Relaxed structures: Sr2Cu2TiSe5

In Sr2Cu2TiSe5, every Cu atom was replaced by Li, Ag or Au. Each began in the structure of Sr2Cu2TiSe5, and the atoms and the lattice relaxed within its symmetry.

Sr2Cu2TiSe5 (C2/m), relaxed in PBEsol (Quantum ESPRESSO):
{"group": "C2/m", "cell": {"a": 13.236, "b": 3.937, "c": 9.307, "beta": 115.57}, "sites": [["Cu", "4i", 0.0533, 0.5, 0.2812], ["Se", "2d", 0, 0.5, 0.5], ["Se", "4i", 0.1177, 0.5, 0.9505], ["Se", "4i", 0.1549, 0, 0.2927], ["Sr", "4i", 0.1692, 0, 0.7133], ["Ti", "2a", 0, 0, 0]]}

Sr2Li2TiSe5 (C2/m), unstable to distortion according to a learned potential, relaxed in PBEsol (Quantum ESPRESSO):
{"group": "C2/m", "cell": {"a": 13.529, "b": 3.964, "c": 10.029, "beta": 121.55}, "sites": [["Li", "4i", 0.0956, 0.5, 0.3475], ["Se", "2d", 0, 0.5, 0.5], ["Se", "4i", 0.0984, 0.5, 0.936], ["Se", "4i", 0.1697, 0, 0.2788], ["Sr", "4i", 0.1658, 0, 0.7417], ["Ti", "2a", 0, 0, 0]]}

Sr2Ag2TiSe5 (C2/m), unstable to distortion according to a learned potential, relaxed in PBEsol (Quantum ESPRESSO):
{"group": "C2/m", "cell": {"a": 12.949, "b": 3.949, "c": 10.477, "beta": 119.29}, "sites": [["Ag", "4i", 0.1604, 0.5, 0.4217], ["Se", "2d", 0, 0.5, 0.5], ["Se", "4i", 0.1088, 0.5, 0.9505], ["Se", "4i", 0.1649, 0, 0.2635], ["Sr", "4i", 0.149, 0, 0.7449], ["Ti", "2a", 0, 0, 0]]}

Sr2Au2TiSe5 (C2/m), unstable to distortion according to a learned potential, relaxed in PBEsol (Quantum ESPRESSO):
{"group": "C2/m", "cell": {"a": 11.968, "b": 3.942, "c": 10.829, "beta": 115.84}, "sites": [["Au", "4i", 0.1823, 0.5, 0.4116], ["Se", "2d", 0, 0.5, 0.5], ["Se", "4i", 0.122, 0.5, 0.9611], ["Se", "4i", 0.1496, 0, 0.2516], ["Sr", "4i", 0.1268, 0, 0.7374], ["Ti", "2a", 0, 0, 0]]}
